Relaxed structures from a DFT study of these cases:
- bulk tetragonal (P4mm) BaTiO3; at -3% biaxial strain in its (001) plane
- bulk cubic perovskite SrRuO3; stress-free
- a shorted capacitor of tetragonal (P4mm) BaTiO3 (001) between RuO2-ended SrRuO3(001) electrodes; 17 cation planes thick, ending in BaO, at -3% biaxial strain, cubic perovskite SrRuO3 strained to fit the film, abrupt single-domain model

They can include metastable forms, forms that only their symmetry keeps from distorting, and reference structures, such as a clean host or a free molecule. Many lattices were held, and may come from another functional. Learned potentials proposed many of the starting structures, and made any amorphous part.

A periodic stack of film and electrode (9 Ba, 36 O, 4 Ru, 3 Sr and 8 Ti atoms), relaxed in r2SCAN+rVV10 with its third lattice vector free:
60
Lattice="3.8463 0 0 0 3.8463 0 0 0 50.0402" pbc="T T T"
Ba 0 0 0.139
O 1.923 0 2.135
O 0 1.923 2.135
Ti 1.923 1.923 2.314
O 1.923 1.923 4.156
Ba 0 0 4.338
O 1.923 0 6.352
O 0 1.923 6.352
Ti 1.923 1.923 6.544
O 1.923 1.923 8.383
Ba 0 0 8.559
O 1.923 0 10.573
O 0 1.923 10.573
Ti 1.923 1.923 10.766
O 1.923 1.923 12.604
Ba 0 0 12.78
O 1.923 0 14.792
O 0 1.923 14.792
Ti 1.923 1.923 14.984
O 1.923 1.923 16.823
Ba 0 0 17
O 1.923 0 19.013
O 0 1.923 19.013
Ti 1.923 1.923 19.206
O 1.923 1.923 21.044
Ba 0 0 21.219
O 1.923 0 23.228
O 0 1.923 23.228
Ti 1.923 1.923 23.419
O 1.923 1.923 25.258
Ba 0 0 25.434
O 1.923 0 27.446
O 0 1.923 27.446
Ti 1.923 1.923 27.64
O 1.923 1.923 29.48
Ba 0 0 29.65
O 1.923 0 31.649
O 0 1.923 31.649
Ti 1.923 1.923 31.832
O 1.923 1.923 33.682
Ba 0 0 33.865
O 1.923 0 35.834
O 0 1.923 35.834
Ru 1.923 1.923 35.854
O 1.923 1.923 37.838
Sr 0 0 37.893
O 1.923 0 39.869
O 0 1.923 39.869
Ru 1.923 1.923 39.899
Sr 0 0 41.933
O 1.923 1.923 41.897
O 1.923 0 43.919
O 0 1.923 43.919
Ru 1.923 1.923 43.96
O 1.923 1.923 45.945
Sr 0 0 46.009
O 1.923 0 47.951
O 0 1.923 47.951
Ru 1.923 1.923 48.061
O 1.923 1.923 50.034
